Relaxed structures from a DFT study of Cr(CO)6 adsorbed on fluorinated monoclinic HfO2(-111), with 18.3 F per nm²

They can include metastable forms and reference structures, such as a clean host or a free molecule. Learned potentials proposed many of the starting structures, and made any amorphous part.

A slab (C6CrF48Hf36O54), relaxed in r2SCAN+rVV10 with the first 48 atoms held:
145
Lattice="11.8704 0 0 -4.9449 11.0328 0 0 0 32" pbc="T T F"
F 9.338 1.95 5.002
F 3.736 5.632 5
F -1.868 9.308 5
F 0.893 5.012 5.549
F 6.496 1.331 5.55
F 7.156 8.689 5.55
F 2.478 2.905 5.79
F 8.741 6.584 5.793
F 3.136 10.257 5.793
F -0.059 2.375 5.91
F 6.208 6.051 5.912
F 0.603 9.726 5.913
F 7.902 3.656 6.112
F 2.297 7.333 6.113
F -3.308 11.009 6.113
F 10.588 0.273 6.436
F 4.982 3.952 6.436
F -0.624 7.63 6.437
O 4.238 0.622 6.831
Hf 9.644 2.478 6.787
O -1.368 4.301 6.831
Hf 4.039 6.155 6.787
O 4.898 7.978 6.832
Hf -1.566 9.832 6.787
Hf 6.326 0.195 7.047
Hf 0.721 3.875 7.045
Hf 6.986 7.552 7.046
Hf 3.796 2.488 7.232
Hf -1.809 6.166 7.234
Hf 4.457 9.844 7.234
F 8.348 0.873 7.5
F 2.743 4.551 7.499
F -2.862 8.229 7.502
Hf 0.484 0.349 7.714
Hf 6.749 4.027 7.713
Hf 1.143 7.705 7.713
F 1.806 2.053 7.871
O 5.873 2.157 7.941
F 8.072 5.729 7.873
O 0.267 5.835 7.941
F 2.467 9.407 7.875
O 6.533 9.512 7.942
O -0.677 2.062 8.205
O 5.588 5.74 8.205
O -0.017 9.419 8.206
O 8.494 3.226 8.455
O 2.889 6.904 8.455
O -2.716 10.583 8.455
O 3.812 2.91 9.182
O -1.794 6.588 9.175
O 4.474 10.272 9.167
O 6.598 0.204 9.482
O 1.006 3.889 9.502
O 7.263 7.557 9.483
O 0.212 0.253 9.817
O 6.474 3.929 9.819
O 0.876 7.603 9.817
Hf 5.503 1.975 10.108
Hf -0.118 5.661 10.112
Hf 6.169 9.325 10.087
O 4.213 0.419 10.285
Hf -0.287 2.323 10.302
O -1.401 4.1 10.262
Hf 5.977 5.993 10.296
O 4.864 7.777 10.254
Hf 0.365 9.665 10.289
O 9.642 1.685 10.546
Hf 8.531 3.469 10.515
O 4.023 5.361 10.539
Hf 2.932 7.153 10.496
O -1.584 9.041 10.508
Hf -2.684 10.819 10.509
Hf 8.351 0.13 10.708
Hf 2.758 3.791 10.732
Hf -2.849 7.483 10.732
O 1.768 1.848 10.988
O 8.031 5.527 10.98
O 2.419 9.206 10.985
O 7.253 1.901 11.331
O -3.972 9.254 11.337
O 1.64 5.582 11.365
O 5.086 10.204 11.629
O 4.432 2.847 11.684
O -1.152 6.565 11.658
O -0.227 2.636 12.348
O 6.011 6.28 12.335
O 0.375 9.852 12.348
O 2.614 0.002 12.588
O 8.892 3.716 12.617
O 3.268 7.385 12.602
O 3.03 10.964 12.842
F 0.134 0.087 12.916
O 2.389 3.601 12.899
F 6.427 3.754 12.915
O -3.251 7.305 12.864
Hf 1.488 1.745 13.073
Hf 7.742 5.447 13.065
Hf 2.132 9.116 13.079
F 0.816 7.371 13.166
F 5.55 1.173 13.307
F 6.143 8.587 13.313
F -0.127 5.005 13.425
Hf 2.021 5.59 13.598
Hf 5.085 10.639 13.567
Hf 7.579 1.904 13.738
Hf 4.495 3.271 13.652
Hf -1.227 6.987 13.669
Hf -3.701 9.299 13.734
O 4.062 5.167 13.845
O 9.679 1.495 13.882
O -1.646 8.888 13.96
Hf -0.753 10.669 14.026
Hf -1.39 3.345 14.061
Hf 4.864 7.009 14.05
F 3.301 1.715 14.266
F -2.422 5.469 14.384
F 3.904 9.154 14.367
F 0.39 2.198 14.69
F 6.583 5.789 14.682
F 1.017 9.567 14.694
F 8.415 3.323 14.949
F 2.769 7.011 14.906
F -2.974 10.819 14.886
F 5.979 2.781 14.963
F 6.409 10.236 15.005
F 7.526 0.714 15.225
F 1.585 4.696 15.211
F 8.008 8.143 15.23
F -0.3 6.805 15.331
F 4.443 0.144 15.838
F 5.189 7.489 15.845
F -1.083 3.791 15.873
O 3.807 3.51 15.989
C 3.198 3.239 16.942
O 0.17 1.108 17.277
C 0.978 1.789 17.702
O 0.561 5.351 18.036
C 1.204 4.428 18.204
Cr 2.304 2.896 18.512
C 3.385 1.356 18.796
O 4.033 0.435 18.968
C 3.577 3.973 19.413
O 4.348 4.621 19.949
C 1.436 2.617 20.196
O 0.929 2.46 21.204

A slab (C6CrF48Hf36O54), relaxed in r2SCAN+rVV10 with the first 48 atoms held:
145
Lattice="11.8704 0 0 -4.9449 11.0328 0 0 0 32" pbc="T T F"
F 9.338 1.95 5.002
F 3.736 5.632 5
F -1.868 9.308 5
F 0.893 5.012 5.549
F 6.496 1.331 5.55
F 7.156 8.689 5.55
F 2.478 2.905 5.79
F 8.741 6.584 5.793
F 3.136 10.257 5.793
F -0.059 2.375 5.91
F 6.208 6.051 5.912
F 0.603 9.726 5.913
F 7.902 3.656 6.112
F 2.297 7.333 6.113
F -3.308 11.009 6.113
F 10.588 0.273 6.436
F 4.982 3.952 6.436
F -0.624 7.63 6.437
O 4.238 0.622 6.831
Hf 9.644 2.478 6.787
O -1.368 4.301 6.831
Hf 4.039 6.155 6.787
O 4.898 7.978 6.832
Hf -1.566 9.832 6.787
Hf 6.326 0.195 7.047
Hf 0.721 3.875 7.045
Hf 6.986 7.552 7.046
Hf 3.796 2.488 7.232
Hf -1.809 6.166 7.234
Hf 4.457 9.844 7.234
F 8.348 0.873 7.5
F 2.743 4.551 7.499
F -2.862 8.229 7.502
Hf 0.484 0.349 7.714
Hf 6.749 4.027 7.713
Hf 1.143 7.705 7.713
F 1.806 2.053 7.871
O 5.873 2.157 7.941
F 8.072 5.729 7.873
O 0.267 5.835 7.941
F 2.467 9.407 7.875
O 6.533 9.512 7.942
O -0.677 2.062 8.205
O 5.588 5.74 8.205
O -0.017 9.419 8.206
O 8.494 3.226 8.455
O 2.889 6.904 8.455
O -2.716 10.583 8.455
O 3.813 2.916 9.165
O -1.793 6.588 9.183
O 4.471 10.265 9.175
O 6.603 0.201 9.483
O 0.993 3.881 9.481
O 7.271 7.566 9.503
O 0.216 0.247 9.818
O 6.477 3.93 9.817
O 0.868 7.606 9.819
Hf 5.509 1.97 10.086
Hf -0.103 5.652 10.109
Hf 6.148 9.338 10.112
O 4.205 0.422 10.255
Hf -0.295 2.31 10.288
O -1.392 4.096 10.284
Hf 5.979 6 10.303
O 4.865 7.777 10.263
Hf 0.372 9.67 10.296
O 9.626 1.685 10.508
Hf 8.526 3.463 10.509
O 4.037 5.362 10.546
Hf 2.926 7.146 10.515
O -1.583 9.038 10.539
Hf -2.673 10.83 10.497
Hf 8.361 0.127 10.732
Hf 2.745 3.806 10.706
Hf -2.848 7.468 10.734
O 1.759 1.85 10.984
O 8.033 5.524 10.989
O 2.426 9.204 10.981
O 7.238 1.898 11.337
O 1.648 5.578 11.331
O -3.965 9.259 11.367
O 4.426 2.849 11.627
O -1.173 6.523 11.684
O 5.114 10.241 11.659
O -0.286 2.494 12.347
O 6.039 6.312 12.349
O 0.406 9.955 12.336
O 2.607 0.03 12.602
O 8.88 3.679 12.587
O 3.287 7.392 12.617
O 2.37 3.608 12.841
F 6.399 3.763 12.914
O -3.217 7.277 12.901
F 0.822 7.43 12.915
O 3.014 10.981 12.864
Hf 1.471 1.76 13.079
Hf 7.753 5.421 13.074
Hf 2.137 9.123 13.066
F 0.157 0.014 13.169
F 5.481 1.23 13.31
F -0.055 4.849 13.306
F 6.139 8.681 13.428
Hf 4.425 3.282 13.565
Hf -3.585 9.265 13.602
Hf 7.508 1.942 13.733
Hf 1.974 5.58 13.737
Hf -1.109 6.947 13.652
Hf 5.038 10.663 13.67
O -1.543 8.844 13.844
O 4.074 5.171 13.881
O 9.564 1.532 13.961
Hf -1.413 3.312 14.024
Hf -0.741 10.685 14.05
Hf 4.875 7.021 14.061
F -2.304 5.391 14.266
F 3.244 1.798 14.367
F 3.843 9.145 14.384
F 0.356 2.212 14.693
F 6.655 5.872 14.691
F 0.978 9.465 14.682
F 8.235 3.463 14.883
F 2.808 7 14.948
F -2.835 10.687 14.908
F 5.75 2.876 15.001
F 0.374 6.455 14.962
F 7.347 0.785 15.23
F 1.922 4.389 15.224
F 7.853 8.37 15.215
F 5.964 10.481 15.333
F 4.531 0.134 15.844
F -1.164 3.82 15.837
F 5.18 7.461 15.875
O -1.794 7.187 15.986
C -2.381 6.886 16.943
O 6.528 4.675 17.257
C 7.323 5.363 17.693
O 6.806 8.901 18.094
C 7.475 7.995 18.243
Cr 8.623 6.491 18.515
C -2.117 4.981 18.769
O -1.438 4.081 18.927
C -2 7.591 19.424
O -1.244 8.252 19.965
C 7.778 6.148 20.2
O 7.287 5.95 21.208

A slab (C6CrF48Hf36O54), relaxed in r2SCAN+rVV10 with the first 48 atoms held:
145
Lattice="11.8704 0 0 -4.9449 11.0328 0 0 0 32" pbc="T T F"
F 9.338 1.95 5.002
F 3.736 5.632 5
F -1.868 9.308 5
F 0.893 5.012 5.549
F 6.496 1.331 5.55
F 7.156 8.689 5.55
F 2.478 2.905 5.79
F 8.741 6.584 5.793
F 3.136 10.257 5.793
F -0.059 2.375 5.91
F 6.208 6.051 5.912
F 0.603 9.726 5.913
F 7.902 3.656 6.112
F 2.297 7.333 6.113
F -3.308 11.009 6.113
F 10.588 0.273 6.436
F 4.982 3.952 6.436
F -0.624 7.63 6.437
O 4.238 0.622 6.831
Hf 9.644 2.478 6.787
O -1.368 4.301 6.831
Hf 4.039 6.155 6.787
O 4.898 7.978 6.832
Hf -1.566 9.832 6.787
Hf 6.326 0.195 7.047
Hf 0.721 3.875 7.045
Hf 6.986 7.552 7.046
Hf 3.796 2.488 7.232
Hf -1.809 6.166 7.234
Hf 4.457 9.844 7.234
F 8.348 0.873 7.5
F 2.743 4.551 7.499
F -2.862 8.229 7.502
Hf 0.484 0.349 7.714
Hf 6.749 4.027 7.713
Hf 1.143 7.705 7.713
F 1.806 2.053 7.871
O 5.873 2.157 7.941
F 8.072 5.729 7.873
O 0.267 5.835 7.941
F 2.467 9.407 7.875
O 6.533 9.512 7.942
O -0.677 2.062 8.205
O 5.588 5.74 8.205
O -0.017 9.419 8.206
O 8.494 3.226 8.455
O 2.889 6.904 8.455
O -2.716 10.583 8.455
O 3.811 2.915 9.17
O -1.794 6.59 9.174
O 4.472 10.268 9.173
O 6.601 0.202 9.479
O 0.995 3.881 9.477
O 7.264 7.558 9.483
O 0.212 0.249 9.817
O 6.476 3.928 9.815
O 0.87 7.607 9.816
Hf 5.503 1.973 10.089
Hf -0.1 5.649 10.09
Hf 6.163 9.327 10.09
O 4.209 0.42 10.267
Hf -0.294 2.311 10.295
O -1.395 4.096 10.269
Hf 5.974 5.988 10.298
O 4.872 7.774 10.269
Hf 0.369 9.666 10.297
O 9.63 1.683 10.533
Hf 8.529 3.469 10.513
O 4.027 5.362 10.536
Hf 2.925 7.148 10.514
O -1.579 9.039 10.537
Hf -2.679 10.827 10.511
Hf 8.342 0.13 10.717
Hf 2.738 3.811 10.715
Hf -2.865 7.481 10.719
O 1.759 1.855 10.984
O 8.025 5.524 10.988
O 2.422 9.206 10.988
O 7.243 1.902 11.333
O 1.639 5.581 11.33
O -3.964 9.256 11.341
O 4.429 2.864 11.639
O -1.175 6.534 11.645
O 5.093 10.22 11.639
O 0.408 9.925 12.348
O -0.269 2.549 12.35
O 6.002 6.225 12.354
O 2.645 0.057 12.605
O 8.915 3.72 12.607
O 3.315 7.407 12.606
F 0.173 0.051 12.937
O 2.365 3.623 12.857
F 6.432 3.723 12.943
O -3.245 7.285 12.855
F 0.829 7.411 12.931
O 3.028 10.976 12.859
Hf 1.487 1.766 13.08
Hf 7.754 5.428 13.09
Hf 2.153 9.112 13.088
F 5.496 1.22 13.315
F -0.107 4.882 13.311
F 6.152 8.574 13.314
Hf 4.44 3.284 13.578
Hf -1.157 6.959 13.58
Hf 5.106 10.64 13.578
Hf -3.683 9.253 13.723
Hf 7.519 1.899 13.763
Hf 1.911 5.576 13.774
O -1.6 8.837 13.877
O 9.606 1.475 13.974
Hf -1.412 3.299 14.037
O 4.003 5.153 13.97
Hf 4.856 6.977 14.035
Hf -0.748 10.657 14.025
F 3.251 1.817 14.368
F -2.351 5.5 14.381
F 3.911 9.186 14.382
F 0.334 2.119 14.688
F 6.604 5.799 14.695
F 0.986 9.466 14.688
F 8.308 3.39 14.908
F 2.714 7.069 14.908
F -2.869 10.701 14.914
F 5.766 2.864 15.019
F 0.199 6.52 14.997
F 6.438 10.236 15.012
F 8.012 8.122 15.232
F 7.349 0.752 15.254
F 1.762 4.418 15.258
F 4.526 0.152 15.814
F -1.098 3.819 15.823
F 5.171 7.5 15.819
O -1.374 8.405 16.716
O 2.212 1.618 17.118
C -1.869 9.083 17.5
C 2.256 0.662 17.741
O 6.427 9.433 17.901
C 7.483 9.691 18.247
Cr -2.641 10.15 18.842
C -0.893 10.638 19.39
O 0.164 10.934 19.702
C -2.62 8.645 19.994
C 1.559 0.142 20.257
O -2.608 7.739 20.689
O 1.116 0.751 21.114

A slab (C6CrF48Hf36O54), relaxed in r2SCAN+rVV10 with the first 48 atoms held:
145
Lattice="11.8704 0 0 -4.9449 11.0328 0 0 0 32" pbc="T T F"
F 9.338 1.95 5.002
F 3.736 5.632 5
F -1.868 9.308 5
F 0.893 5.012 5.549
F 6.496 1.331 5.55
F 7.156 8.689 5.55
F 2.478 2.905 5.79
F 8.741 6.584 5.793
F 3.136 10.257 5.793
F -0.059 2.375 5.91
F 6.208 6.051 5.912
F 0.603 9.726 5.913
F 7.902 3.656 6.112
F 2.297 7.333 6.113
F -3.308 11.009 6.113
F 10.588 0.273 6.436
F 4.982 3.952 6.436
F -0.624 7.63 6.437
O 4.238 0.622 6.831
Hf 9.644 2.478 6.787
O -1.368 4.301 6.831
Hf 4.039 6.155 6.787
O 4.898 7.978 6.832
Hf -1.566 9.832 6.787
Hf 6.326 0.195 7.047
Hf 0.721 3.875 7.045
Hf 6.986 7.552 7.046
Hf 3.796 2.488 7.232
Hf -1.809 6.166 7.234
Hf 4.457 9.844 7.234
F 8.348 0.873 7.5
F 2.743 4.551 7.499
F -2.862 8.229 7.502
Hf 0.484 0.349 7.714
Hf 6.749 4.027 7.713
Hf 1.143 7.705 7.713
F 1.806 2.053 7.871
O 5.873 2.157 7.941
F 8.072 5.729 7.873
O 0.267 5.835 7.941
F 2.467 9.407 7.875
O 6.533 9.512 7.942
O -0.677 2.062 8.205
O 5.588 5.74 8.205
O -0.017 9.419 8.206
O 8.494 3.226 8.455
O 2.889 6.904 8.455
O -2.716 10.583 8.455
O 3.812 2.91 9.182
O -1.794 6.587 9.175
O 4.474 10.272 9.167
O 6.598 0.204 9.481
O 1.006 3.889 9.502
O 7.264 7.556 9.483
O 0.212 0.253 9.818
O 6.474 3.928 9.819
O 0.876 7.602 9.817
Hf 5.502 1.974 10.108
Hf -0.118 5.661 10.112
Hf 6.169 9.325 10.087
O 4.213 0.418 10.284
Hf -0.287 2.322 10.303
O -1.4 4.1 10.263
Hf 5.977 5.992 10.296
O 4.864 7.777 10.254
Hf 0.365 9.665 10.289
O 9.642 1.685 10.546
Hf 8.531 3.468 10.515
O 4.023 5.361 10.539
Hf 2.932 7.153 10.496
O -1.584 9.04 10.508
Hf -2.684 10.818 10.509
Hf 8.35 0.129 10.707
Hf 2.757 3.791 10.733
Hf -2.849 7.482 10.732
O 1.768 1.847 10.989
O 8.031 5.526 10.981
O 2.419 9.206 10.984
O 7.253 1.9 11.331
O -3.972 9.254 11.338
O 1.64 5.581 11.366
O 5.086 10.204 11.629
O 4.432 2.846 11.684
O -1.151 6.564 11.659
O -0.227 2.634 12.35
O 6.011 6.279 12.335
O 0.374 9.85 12.347
O 2.616 0.003 12.588
O 8.891 3.715 12.617
O 3.267 7.386 12.602
O 3.029 10.963 12.841
F 0.134 0.085 12.916
O 2.388 3.6 12.9
F 6.426 3.753 12.914
O -3.251 7.303 12.864
Hf 1.488 1.745 13.075
Hf 7.742 5.446 13.065
Hf 2.131 9.116 13.079
F 0.817 7.37 13.17
F 5.548 1.171 13.306
F 6.142 8.585 13.311
F -0.127 5.003 13.428
Hf 2.02 5.588 13.6
Hf 5.085 10.638 13.566
Hf 7.578 1.902 13.737
Hf 4.495 3.27 13.651
Hf -1.227 6.985 13.67
Hf -3.702 9.297 13.733
O 4.062 5.167 13.839
O 9.678 1.494 13.881
Hf 4.864 7.009 14.049
O -1.646 8.887 13.96
Hf -0.754 10.668 14.026
Hf -1.39 3.343 14.061
F 3.301 1.717 14.27
F -2.422 5.467 14.384
F 3.904 9.153 14.367
F 0.389 2.193 14.693
F 6.582 5.787 14.682
F 1.016 9.567 14.693
F 8.412 3.322 14.947
F 2.771 7.008 14.908
F -2.972 10.816 14.884
F 5.979 2.777 14.961
F 6.41 10.232 15.003
F 7.527 0.712 15.224
F 1.586 4.693 15.213
F 8.007 8.14 15.23
F -0.302 6.803 15.334
F 4.441 0.142 15.84
F 5.191 7.489 15.843
F -1.087 3.782 15.875
O 3.819 3.526 15.983
C 3.235 3.235 16.945
O 0.338 0.962 17.266
C 1.113 1.672 17.703
O 0.491 5.195 18.09
C 1.186 4.309 18.242
Cr 2.379 2.84 18.522
C 3.558 1.371 18.785
O 4.27 0.497 18.946
C 3.587 3.992 19.422
O 4.317 4.685 19.957
C 1.547 2.472 20.209
O 1.065 2.252 21.216
